Relaxed structures from a DFT study of these cases:
- the reaction Ru(tmm)(CO)3 → Ru(tmm)(CO)2* + CO* (Ru(tmm)(CO)3 = tricarbonyl(trimethylenemethane)ruthenium) at a full inhibitor layer of pyridine (bound by pyridine → C5H4N* + ½ H2; 4.7 per nm²), less one molecule per cell, on bare Cu(111)
- tricarbonyl(trimethylenemethane)ruthenium adsorbed on a full inhibitor layer of pyridine (bound by pyridine → C5H4N* + ½ H2; 4.7 per nm²), less one molecule per cell, on bare Cu(111)
- the reaction [C5H4N]* + Ru(tmm)(CO)3 → [C5H4N]Ru(tmm)(CO)2* + CO (Ru(tmm)(CO)3 = tricarbonyl(trimethylenemethane)ruthenium) at a full inhibitor layer of pyridine (bound by pyridine → C5H4N* + ½ H2; 4.7 per nm²), less one molecule per cell, on bare Cu(111)
- the reaction [C5H4N]* + Ru(tmm)(CO)3 → [C5H4N]Ru(tmm)(CO)2* + CO (Ru(tmm)(CO)3 = tricarbonyl(trimethylenemethane)ruthenium) at a full inhibitor layer of pyridine (bound by pyridine → C5H4N* + ½ H2; 4.7 per nm²) on bare Cu(111)
- tricarbonyl(trimethylenemethane)ruthenium adsorbed on a full inhibitor layer of pyridine (bound by pyridine → C5H4N* + ½ H2; 4.7 per nm²) on bare Cu(111)
- the reaction Ru(tmm)(CO)3 → Ru(tmm)(CO)2* + CO* (Ru(tmm)(CO)3 = tricarbonyl(trimethylenemethane)ruthenium) at a full inhibitor layer of pyridine (bound by pyridine → C5H4N* + ½ H2; 4.7 per nm²) on bare Cu(111)

They can include metastable forms and reference structures, such as a clean host or a free molecule. Learned potentials proposed many of the starting structures, and made any amorphous part.

A slab (C42Cu108H34N7O3Ru), relaxed in r2SCAN+rVV10 with the first 54 atoms held:
195
Lattice="13.0813 0 0 -6.5407 11.3288 0 0 0 30" pbc="T T F"
Cu 2.907 0 6
Cu 7.267 0 6
Cu 11.628 0 6
Cu 0.727 1.259 6
Cu 5.087 1.259 6
Cu 9.448 1.259 6
Cu -1.454 2.518 6
Cu 2.907 2.518 6
Cu 7.267 2.518 6
Cu 0.727 3.776 6
Cu 5.087 3.776 6
Cu 9.448 3.776 6
Cu -1.454 5.035 6
Cu 2.907 5.035 6
Cu 7.267 5.035 6
Cu -3.634 6.294 6
Cu 0.727 6.294 6
Cu 5.087 6.294 6
Cu -1.454 7.553 6
Cu 2.907 7.553 6
Cu 7.267 7.553 6
Cu -3.634 8.811 6
Cu 0.727 8.811 6
Cu 5.087 8.811 6
Cu -5.814 10.07 6
Cu -1.453 10.07 6
Cu 2.907 10.07 6
Cu 1.454 0 8.056
Cu 5.814 0 8.056
Cu 10.174 0 8.056
Cu -0.727 1.259 8.056
Cu 3.634 1.259 8.056
Cu 7.994 1.259 8.056
Cu 1.454 2.518 8.056
Cu 5.814 2.518 8.056
Cu 10.174 2.518 8.056
Cu -0.727 3.776 8.056
Cu 3.634 3.776 8.056
Cu 7.994 3.776 8.056
Cu -2.907 5.035 8.056
Cu 1.454 5.035 8.056
Cu 5.814 5.035 8.056
Cu -0.727 6.294 8.056
Cu 3.634 6.294 8.056
Cu 7.994 6.294 8.056
Cu -2.907 7.553 8.056
Cu 1.454 7.553 8.056
Cu 5.814 7.553 8.056
Cu -5.087 8.811 8.056
Cu -0.727 8.811 8.056
Cu 3.634 8.811 8.056
Cu -2.907 10.07 8.056
Cu 1.454 10.07 8.056
Cu 5.814 10.07 8.056
Cu 2.175 1.247 10.05
Cu 8.7 7.528 10.05
Cu 0 0.019 10.103
Cu 8.708 0.009 10.141
Cu 6.545 1.238 10.053
Cu 10.899 1.239 10.141
Cu 8.742 2.497 10.105
Cu 2.186 3.761 10.138
Cu 6.523 3.775 10.135
Cu 10.899 3.771 10.05
Cu 0.004 5.009 10.101
Cu 4.36 4.999 10.09
Cu 8.711 5.01 10.137
Cu -2.214 6.304 10.099
Cu 2.161 6.277 10.072
Cu -0.015 7.559 10.096
Cu 4.377 7.553 10.094
Cu -2.176 8.789 10.125
Cu 2.159 8.808 10.078
Cu 6.531 8.788 10.139
Cu -4.394 10.052 10.072
Cu 4.384 10.06 10.107
Cu -2.164 11.309 10.093
Cu -0.002 2.512 10.159
Cu 4.366 2.489 10.152
Cu 6.521 6.264 10.152
Cu -0.015 10.05 10.157
Cu 7.295 2.478 12.043
Cu -1.479 5.07 12.049
Cu 2.89 7.563 12.039
Cu -3.643 11.271 12.036
Cu 2.93 2.402 12.142
Cu 2.891 5.098 12.126
Cu 0.697 6.311 12.099
Cu -3.694 8.802 12.058
Cu 2.933 10.045 12.076
Cu -5.807 10.098 12.135
Cu 11.689 0.037 12.173
Cu 9.409 1.142 12.23
Cu 5.154 1.206 12.159
Cu 0.794 1.271 12.197
Cu -1.456 2.588 12.152
Cu 5.083 3.657 12.239
Cu 9.512 3.772 12.161
Cu 0.705 3.885 12.228
Cu 7.258 4.903 12.22
Cu 5.032 6.258 12.155
Cu 9.412 6.335 12.159
Cu -1.489 7.493 12.214
Cu 7.278 7.538 12.162
Cu 5.076 8.726 12.214
Cu 0.807 8.835 12.19
Cu -1.562 9.959 12.203
Cu 0.696 11.326 12.207
C 1.802 2.103 13.825
C 10.443 2.922 13.81
C 4.056 5.523 13.787
C 8.069 6.82 13.843
C 6.062 0.35 13.852
C 5.6 10.7 13.946
C -0.681 7.487 13.985
N 9.765 1.764 14.091
N 1.201 3.312 14.074
N 4.598 4.298 14.086
N 7.696 5.519 14.076
N 0.449 8.252 14.062
N 5.473 9.343 14.075
N -1.32 10.621 14.075
H 3.131 7.268 14.611
H 2.734 0.399 14.739
H -1.567 4.557 14.67
H 7.169 1.911 14.809
C 3.571 6.306 14.848
H -4.334 8.632 14.766
C 2.258 1.355 14.924
C 10.943 3.666 14.89
C 8.476 7.595 14.943
C 6.513 1.065 14.974
H -0.585 1.195 15.022
C 12.397 0.12 15.104
H -2.132 6.419 15.149
C -1.204 6.973 15.184
H 5.58 7.655 15.248
C 1.054 8.494 15.229
H 1.935 9.132 15.18
C 9.594 1.346 15.342
C 1.054 3.774 15.316
C 4.673 3.872 15.348
C 7.757 4.989 15.297
C 5.637 8.736 15.253
C -1.722 10.288 15.299
H 7.486 3.943 15.381
H 0.606 4.759 15.414
H -2.394 9.439 15.366
H 9.092 0.392 15.461
H 5.07 2.877 15.492
C 2.082 1.817 16.22
C 10.721 3.267 16.199
C 3.682 5.885 16.162
C 8.502 7.059 16.222
C 6.127 0.704 16.257
C 5.974 10.831 16.34
C 10.028 2.085 16.436
C 1.463 3.046 16.425
C 4.254 4.645 16.421
C 8.147 5.727 16.407
C -0.573 7.202 16.396
C 0.59 7.969 16.423
C 5.878 9.445 16.419
C -1.286 10.964 16.431
H -1.986 3.864 17.025
H 3.32 6.509 16.973
H 2.43 1.227 17.062
H 6.491 1.267 17.114
H -4.279 7.672 17.067
H 12.693 0.098 17.231
H -0.988 6.804 17.318
H 1.111 8.179 17.348
H 9.854 1.721 17.44
H 1.325 3.455 17.418
H 4.346 4.262 17.431
H 8.172 5.26 17.384
H 6.01 8.91 17.352
H -1.62 10.649 17.413
H 3.286 9.65 17.471
H 1.716 10.612 17.507
C 2.595 10.264 18.039
C 3.102 11.046 19.121
H 7.769 0.775 19.397
H 4.869 9.814 19.355
O 3.027 6.601 19.629
O -0.862 9.059 19.628
C 2.676 7.675 19.814
C 0.258 9.201 19.819
C 8.648 0.39 19.899
C 4.151 10.435 19.875
Ru 2.129 9.485 20.093
H 8.951 0.911 20.798
H 4.503 10.925 20.775
C 2.094 9.411 22.006
O 2.093 9.404 23.149

A slab (C42Cu108H34N7O3Ru), relaxed in r2SCAN+rVV10 with the first 54 atoms held:
195
Lattice="13.0813 0 0 -6.5407 11.3288 0 0 0 30" pbc="T T F"
Cu 2.907 0 6
Cu 7.267 0 6
Cu 11.628 0 6
Cu 0.727 1.259 6
Cu 5.087 1.259 6
Cu 9.448 1.259 6
Cu -1.454 2.518 6
Cu 2.907 2.518 6
Cu 7.267 2.518 6
Cu 0.727 3.776 6
Cu 5.087 3.776 6
Cu 9.448 3.776 6
Cu -1.454 5.035 6
Cu 2.907 5.035 6
Cu 7.267 5.035 6
Cu -3.634 6.294 6
Cu 0.727 6.294 6
Cu 5.087 6.294 6
Cu -1.454 7.553 6
Cu 2.907 7.553 6
Cu 7.267 7.553 6
Cu -3.634 8.811 6
Cu 0.727 8.811 6
Cu 5.087 8.811 6
Cu -5.814 10.07 6
Cu -1.453 10.07 6
Cu 2.907 10.07 6
Cu 1.454 0 8.056
Cu 5.814 0 8.056
Cu 10.174 0 8.056
Cu -0.727 1.259 8.056
Cu 3.634 1.259 8.056
Cu 7.994 1.259 8.056
Cu 1.454 2.518 8.056
Cu 5.814 2.518 8.056
Cu 10.174 2.518 8.056
Cu -0.727 3.776 8.056
Cu 3.634 3.776 8.056
Cu 7.994 3.776 8.056
Cu -2.907 5.035 8.056
Cu 1.454 5.035 8.056
Cu 5.814 5.035 8.056
Cu -0.727 6.294 8.056
Cu 3.634 6.294 8.056
Cu 7.994 6.294 8.056
Cu -2.907 7.553 8.056
Cu 1.454 7.553 8.056
Cu 5.814 7.553 8.056
Cu -5.087 8.811 8.056
Cu -0.727 8.811 8.056
Cu 3.634 8.811 8.056
Cu -2.907 10.07 8.056
Cu 1.454 10.07 8.056
Cu 5.814 10.07 8.056
Cu 2.175 1.247 10.049
Cu 8.7 7.528 10.049
Cu 0 0.019 10.101
Cu 8.706 0.005 10.135
Cu 6.545 1.236 10.053
Cu 10.9 1.24 10.137
Cu 8.741 2.497 10.102
Cu 2.186 3.76 10.139
Cu 6.522 3.774 10.134
Cu 10.898 3.771 10.051
Cu 0.003 5.008 10.102
Cu 4.36 4.999 10.091
Cu 8.71 5.01 10.138
Cu -2.215 6.302 10.1
Cu 2.162 6.276 10.074
Cu -0.014 7.558 10.097
Cu 4.376 7.554 10.095
Cu -2.176 8.788 10.124
Cu 2.157 8.805 10.081
Cu 6.53 8.788 10.14
Cu -4.394 10.052 10.072
Cu 4.384 10.06 10.107
Cu -2.164 11.307 10.094
Cu -0.002 2.512 10.159
Cu 4.366 2.488 10.151
Cu 6.52 6.264 10.151
Cu -0.014 10.046 10.159
Cu 7.294 2.477 12.041
Cu 2.89 7.561 12.044
Cu -3.643 11.271 12.036
Cu 2.931 2.402 12.141
Cu -1.48 5.07 12.052
Cu 2.89 5.098 12.13
Cu 0.698 6.309 12.1
Cu -3.694 8.803 12.057
Cu 2.932 10.041 12.075
Cu -5.807 10.099 12.135
Cu 11.688 0.037 12.168
Cu 9.406 1.137 12.208
Cu 5.155 1.206 12.159
Cu 0.795 1.273 12.195
Cu -1.455 2.591 12.153
Cu 5.08 3.658 12.237
Cu 9.511 3.773 12.162
Cu 0.704 3.884 12.232
Cu 7.254 4.902 12.219
Cu 5.033 6.261 12.155
Cu 9.411 6.336 12.162
Cu -1.488 7.494 12.21
Cu 7.281 7.537 12.165
Cu 5.077 8.728 12.218
Cu 0.808 8.832 12.202
Cu -1.561 9.958 12.205
Cu 0.695 11.324 12.206
C 1.821 2.112 13.826
C 10.433 2.911 13.809
C 4.071 5.539 13.793
C 8.084 6.803 13.841
C 6.057 0.355 13.851
C 5.608 10.704 13.939
C -0.686 7.479 13.981
N 9.759 1.745 14.061
N 1.201 3.31 14.079
N 4.586 4.3 14.081
N 7.684 5.511 14.078
N 0.445 8.24 14.076
N 5.483 9.348 14.078
N -1.315 10.62 14.078
H 3.175 7.293 14.632
H 2.764 0.412 14.736
H -1.597 4.535 14.716
H 7.152 1.928 14.803
H -4.296 8.606 14.763
C 2.273 1.36 14.924
C 10.917 3.636 14.91
C 3.593 6.32 14.86
C 8.493 7.575 14.942
C 6.504 1.076 14.972
H -0.564 1.207 14.998
C 12.425 0.131 15.088
H -2.15 6.401 15.118
C -1.222 6.954 15.169
H 1.921 9.104 15.223
C 9.575 1.3 15.3
C 1.029 3.757 15.323
C 4.638 3.856 15.338
C 7.721 4.986 15.302
H 5.607 7.667 15.26
C 1.037 8.47 15.253
C 5.669 8.748 15.257
C -1.713 10.286 15.303
H 9.072 0.342 15.39
H 7.426 3.946 15.39
H 0.567 4.734 15.425
H -2.376 9.431 15.374
H 5.012 2.85 15.473
C 2.07 1.805 16.222
C 10.683 3.208 16.208
C 3.688 5.881 16.171
C 8.496 7.045 16.224
C 6.123 0.719 16.257
C 6.037 10.849 16.323
C 9.994 2.018 16.413
C 1.43 3.021 16.431
C 4.228 4.623 16.418
C 8.113 5.722 16.413
C -0.603 7.169 16.39
C 0.559 7.935 16.437
C 5.942 9.464 16.412
C -1.283 10.971 16.433
H 3.338 6.507 16.986
H 2.412 1.209 17.063
H 6.48 1.287 17.112
H -2.034 3.786 17.052
H -4.282 7.657 17.069
H 12.787 0.121 17.203
H -1.026 6.754 17.301
H 6.097 8.934 17.345
H 9.807 1.628 17.404
H 1.263 3.412 17.427
H 4.308 4.223 17.421
H 8.116 5.258 17.392
H 1.071 8.131 17.369
H -1.619 10.662 17.415
H 3.562 10.301 17.458
H 1.753 10.651 17.493
C 2.641 10.331 18.029
C 2.481 9.448 19.141
H 4.614 9.136 19.368
H 0.395 9.972 19.408
O 12.032 1.406 19.528
O 7.52 2.299 19.502
C 11.04 0.874 19.733
C 8.233 1.433 19.73
C 3.669 9.194 19.895
C 1.3 9.667 19.919
Ru 2.854 11.278 20.054
H 3.595 8.623 20.812
H 1.166 9.109 20.838
C 9.434 0.084 21.964
O 9.447 0.124 23.107

A slab (C42Cu108H34N7O3Ru), relaxed in r2SCAN+rVV10 with the first 54 atoms held:
195
Lattice="13.0813 0 0 -6.5407 11.3288 0 0 0 30" pbc="T T F"
Cu 2.907 0 6
Cu 7.267 0 6
Cu 11.628 0 6
Cu 0.727 1.259 6
Cu 5.087 1.259 6
Cu 9.448 1.259 6
Cu -1.454 2.518 6
Cu 2.907 2.518 6
Cu 7.267 2.518 6
Cu 0.727 3.776 6
Cu 5.087 3.776 6
Cu 9.448 3.776 6
Cu -1.454 5.035 6
Cu 2.907 5.035 6
Cu 7.267 5.035 6
Cu -3.634 6.294 6
Cu 0.727 6.294 6
Cu 5.087 6.294 6
Cu -1.454 7.553 6
Cu 2.907 7.553 6
Cu 7.267 7.553 6
Cu -3.634 8.811 6
Cu 0.727 8.811 6
Cu 5.087 8.811 6
Cu -5.814 10.07 6
Cu -1.453 10.07 6
Cu 2.907 10.07 6
Cu 1.454 0 8.056
Cu 5.814 0 8.056
Cu 10.174 0 8.056
Cu -0.727 1.259 8.056
Cu 3.634 1.259 8.056
Cu 7.994 1.259 8.056
Cu 1.454 2.518 8.056
Cu 5.814 2.518 8.056
Cu 10.174 2.518 8.056
Cu -0.727 3.776 8.056
Cu 3.634 3.776 8.056
Cu 7.994 3.776 8.056
Cu -2.907 5.035 8.056
Cu 1.454 5.035 8.056
Cu 5.814 5.035 8.056
Cu -0.727 6.294 8.056
Cu 3.634 6.294 8.056
Cu 7.994 6.294 8.056
Cu -2.907 7.553 8.056
Cu 1.454 7.553 8.056
Cu 5.814 7.553 8.056
Cu -5.087 8.811 8.056
Cu -0.727 8.811 8.056
Cu 3.634 8.811 8.056
Cu -2.907 10.07 8.056
Cu 1.454 10.07 8.056
Cu 5.814 10.07 8.056
Cu 6.536 1.241 10.038
Cu 8.7 0.012 10.109
Cu 2.188 1.22 10.055
Cu 10.907 1.243 10.123
Cu 4.38 2.509 10.117
Cu 8.734 2.478 10.077
Cu -2.154 3.733 10.074
Cu 2.183 3.757 10.119
Cu 6.52 3.782 10.118
Cu 0.018 4.993 10.111
Cu 4.361 5.011 10.089
Cu 8.718 5.019 10.082
Cu -2.208 6.281 10.106
Cu 2.138 6.274 10.074
Cu 6.515 6.289 10.146
Cu 8.689 7.508 10.101
Cu -0.017 7.553 10.099
Cu 4.372 7.558 10.086
Cu -2.181 8.796 10.118
Cu 2.136 8.809 10.065
Cu 4.374 10.062 10.072
Cu -6.501 11.313 10.137
Cu -2.205 11.316 10.133
Cu 0.01 2.499 10.162
Cu 6.562 8.81 10.18
Cu -4.365 10.073 10.168
Cu -0.034 10.06 10.154
Cu 2.983 2.375 12.043
Cu 7.324 2.525 12.049
Cu 9.486 3.691 12.036
Cu 2.844 7.57 12.01
Cu 2.883 10.076 12.031
Cu 5.188 1.278 12.101
Cu -1.458 4.956 12.061
Cu 7.267 4.978 12.14
Cu 2.883 5.101 12.098
Cu -3.659 8.696 12.071
Cu 4.98 8.802 12.145
Cu 5.159 11.327 12.084
Cu 7.243 0.043 12.173
Cu 0.849 1.22 12.167
Cu 9.431 1.166 12.216
Cu 0.754 3.84 12.247
Cu 9.48 6.18 12.192
Cu 0.638 6.291 12.161
Cu 4.995 6.293 12.181
Cu -1.485 7.467 12.197
Cu 7.177 7.499 12.229
Cu 0.776 8.875 12.202
Cu -1.596 9.971 12.175
Cu -1.404 2.504 12.254
Cu 5.12 3.72 12.262
Cu -5.755 10.103 12.321
C 1.95 1.989 13.711
C 5.958 0.51 13.781
C 3.906 5.481 13.79
C -0.365 7.156 13.842
N 8.454 5.77 13.904
N 1.392 3.198 14.047
C 7.414 6.671 14.041
N 5.261 9.4 14.002
N -1.263 10.67 13.99
N 9.989 1.344 14.117
C 11.04 2.216 14.072
N 4.632 4.372 14.148
N 0.479 8.214 14.072
Cu -4.948 8.719 14.135
C 6.481 10.005 14.207
H 3.032 0.298 14.451
H 2.693 7.082 14.52
C 2.573 1.24 14.723
H 9.558 4.203 14.665
H 3.382 8.936 14.659
H 6.934 2.154 14.751
H -1.534 5.624 14.792
C 3.322 6.252 14.809
C 6.371 1.238 14.91
C 8.767 4.91 14.89
C -0.838 6.44 14.959
C 4.322 9.383 14.954
H 8.61 0.277 15.196
C -1.502 10.219 15.218
C 9.409 1.003 15.271
C 11.45 2.784 15.286
H -0.832 3.506 15.272
C 1.407 3.634 15.304
C 6.718 6.672 15.27
C 0.853 8.545 15.309
H -1.971 9.249 15.268
C 4.792 4.065 15.434
H 5.872 7.337 15.39
H 1.487 9.423 15.397
H 0.983 4.617 15.477
C 6.665 10.635 15.457
H 5.353 3.169 15.648
C -3.993 8.376 15.614
H -5.501 11.176 15.63
C 2.556 1.677 16.04
C 8.155 4.949 16.128
C 3.511 5.948 16.148
C 6.083 0.795 16.193
C -0.441 6.775 16.244
C 4.523 9.894 16.22
C 1.94 2.884 16.343
C 7.119 5.858 16.32
C 0.434 7.845 16.429
C -1.135 10.92 16.358
C 9.785 1.551 16.485
C 10.829 2.469 16.486
C 4.265 4.83 16.466
O -3.443 7.889 16.515
C 5.722 10.555 16.468
H 3.021 1.084 16.82
H 8.486 4.281 16.913
H 3.06 6.56 16.922
H 3.748 9.807 16.973
H 6.399 1.373 17.057
H -0.819 6.22 17.098
H 6.631 5.932 17.283
H -1.358 10.51 17.336
H 9.279 1.257 17.397
H 11.149 2.938 17.411
H 1.908 3.266 17.355
H 0.749 8.156 17.416
H 5.92 11.004 17.435
H 4.435 4.528 17.492
H 6.912 8.534 17.82
H -4.552 10.429 17.814
Ru -3.552 7.945 18.778
C 7.296 8.256 18.796
C -4.205 10.099 18.789
C 9.543 6.09 19.096
C -1.737 8.203 19.188
H 6.745 7.496 19.337
H -3.544 10.774 19.321
O 9.518 4.972 19.377
C -5.013 9.195 19.536
O -0.665 8.39 19.573
C -4.327 8.607 20.667
H 8.242 7.84 21.236
H -3.647 9.228 21.239

A slab (C42Cu108H34N7O3Ru), relaxed in r2SCAN+rVV10 with the first 54 atoms held:
195
Lattice="13.0813 0 0 -6.5407 11.3288 0 0 0 30" pbc="T T F"
Cu 2.907 0 6
Cu 7.267 0 6
Cu 11.628 0 6
Cu 0.727 1.259 6
Cu 5.087 1.259 6
Cu 9.448 1.259 6
Cu -1.454 2.518 6
Cu 2.907 2.518 6
Cu 7.267 2.518 6
Cu 0.727 3.776 6
Cu 5.087 3.776 6
Cu 9.448 3.776 6
Cu -1.454 5.035 6
Cu 2.907 5.035 6
Cu 7.267 5.035 6
Cu -3.634 6.294 6
Cu 0.727 6.294 6
Cu 5.087 6.294 6
Cu -1.454 7.553 6
Cu 2.907 7.553 6
Cu 7.267 7.553 6
Cu -3.634 8.811 6
Cu 0.727 8.811 6
Cu 5.087 8.811 6
Cu -5.814 10.07 6
Cu -1.453 10.07 6
Cu 2.907 10.07 6
Cu 1.454 0 8.056
Cu 5.814 0 8.056
Cu 10.174 0 8.056
Cu -0.727 1.259 8.056
Cu 3.634 1.259 8.056
Cu 7.994 1.259 8.056
Cu 1.454 2.518 8.056
Cu 5.814 2.518 8.056
Cu 10.174 2.518 8.056
Cu -0.727 3.776 8.056
Cu 3.634 3.776 8.056
Cu 7.994 3.776 8.056
Cu -2.907 5.035 8.056
Cu 1.454 5.035 8.056
Cu 5.814 5.035 8.056
Cu -0.727 6.294 8.056
Cu 3.634 6.294 8.056
Cu 7.994 6.294 8.056
Cu -2.907 7.553 8.056
Cu 1.454 7.553 8.056
Cu 5.814 7.553 8.056
Cu -5.087 8.811 8.056
Cu -0.727 8.811 8.056
Cu 3.634 8.811 8.056
Cu -2.907 10.07 8.056
Cu 1.454 10.07 8.056
Cu 5.814 10.07 8.056
Cu 2.188 1.226 10.043
Cu 8.708 0.01 10.133
Cu 6.546 1.246 10.06
Cu 10.907 1.232 10.136
Cu -0.006 2.503 10.144
Cu 4.382 2.485 10.128
Cu 8.753 2.502 10.103
Cu 2.185 3.743 10.136
Cu 6.535 3.791 10.145
Cu 10.899 3.77 10.056
Cu 0.008 4.995 10.121
Cu 4.349 4.997 10.088
Cu -2.201 6.303 10.104
Cu 2.141 6.272 10.075
Cu 4.372 7.539 10.093
Cu 8.7 7.529 10.051
Cu -0.027 7.556 10.111
Cu -2.187 8.793 10.108
Cu 2.15 8.805 10.063
Cu 6.532 8.815 10.1
Cu 4.377 10.049 10.089
Cu -4.365 10.091 10.125
Cu -0.027 10.063 10.136
Cu -6.523 11.32 10.09
Cu -2.2 11.326 10.132
Cu 8.712 5.017 10.169
Cu 6.508 6.251 10.156
Cu 7.33 2.531 12.042
Cu 2.866 7.548 12.027
Cu 11.717 0.001 12.139
Cu 0.819 1.208 12.096
Cu 2.972 2.313 12.081
Cu -1.463 2.572 12.148
Cu -1.478 5.059 12.06
Cu 2.855 5.094 12.111
Cu 0.654 6.3 12.144
Cu 7.233 7.528 12.07
Cu -3.704 8.776 12.062
Cu 0.805 8.859 12.145
Cu -1.611 9.979 12.112
Cu 2.941 10.045 12.054
Cu 7.266 0.008 12.196
Cu 9.434 1.14 12.221
Cu 5.228 1.23 12.175
Cu 5.099 3.66 12.191
Cu 9.516 3.789 12.19
Cu 5.016 6.226 12.202
Cu -3.661 6.346 12.18
Cu 5.047 8.684 12.177
Cu -5.795 10.047 12.179
Cu 0.705 3.84 12.258
Cu 7.303 5.046 12.333
Cu -1.5 7.504 12.287
C 1.855 1.923 13.706
C 6.046 0.275 13.844
C 10.412 2.911 13.826
C 3.996 5.414 13.794
C 5.635 10.61 13.893
N 4.476 4.151 14.021
C -0.497 7.448 13.982
N 0.578 8.29 14.017
N 5.403 9.271 14.034
N -1.38 10.569 13.95
N 9.78 1.725 14.095
N 1.234 3.101 14.057
Cu 8.536 7.86 14.129
H 2.762 0.133 14.446
H 6.916 3.242 14.42
N 7.659 5.135 14.37
C 2.282 1.062 14.729
H -1.588 4.531 14.693
H 3.061 7.106 14.715
C 10.952 3.621 14.908
C 3.478 6.123 14.89
C 6.587 0.773 15.043
H -0.519 1.098 14.966
H 7.331 1.549 14.987
C 7.349 4.019 15.039
C 8.208 6.188 15.039
C 12.368 0.037 15.056
H -2.388 9.201 15.077
H 2.052 9.277 15.06
C -1.727 10.056 15.126
C 4.458 3.61 15.239
H -1.835 6.316 15.226
C -0.926 6.905 15.208
H 5.26 7.608 15.238
C 1.222 8.58 15.153
C 5.371 8.685 15.232
C 9.689 1.253 15.336
H 4.81 2.587 15.317
C 1.041 3.42 15.335
H 9.224 0.278 15.445
H 0.578 4.383 15.527
C -4.588 9.025 15.54
C 2.058 1.38 16.06
C 10.811 3.165 16.21
C 3.521 5.594 16.171
C 6.217 0.257 16.275
C -1.24 10.544 16.326
C 5.714 10.782 16.307
C 10.162 1.958 16.434
C 1.423 2.576 16.372
C 7.527 3.852 16.398
C 4.024 4.312 16.353
C 8.443 6.047 16.417
C -0.239 7.161 16.384
C 0.862 8.016 16.363
C 5.476 9.416 16.403
O -4.501 9.326 16.661
H 2.368 0.699 16.846
H 7.226 2.93 16.877
H -1.873 3.742 17.039
H 3.144 6.167 17.012
H 8.885 6.871 16.966
C 8.099 4.896 17.107
H 12.369 0.064 17.196
H 6.654 0.646 17.191
H 4.06 3.845 17.329
H -0.571 6.724 17.318
H 1.409 8.262 17.265
H -1.54 10.085 17.257
H 10.04 1.551 17.431
H 1.242 2.869 17.4
H 5.405 8.906 17.354
H 8.277 4.815 18.175
H 6.648 7.603 18.698
Ru -4.177 9.332 18.948
H 6.117 10.078 18.914
C -2.68 8.198 19
C -3.224 10.957 19.062
O -1.807 7.487 19.25
O 3.882 0.609 19.275
C 7.391 7.751 19.473
C 6.908 10.134 19.648
H 7.817 6.853 19.902
H -6.101 11.061 20.203
C 7.365 8.936 20.265
C -4.519 9.125 21.05
H -4.048 8.255 21.491
H -4.414 10.044 21.615
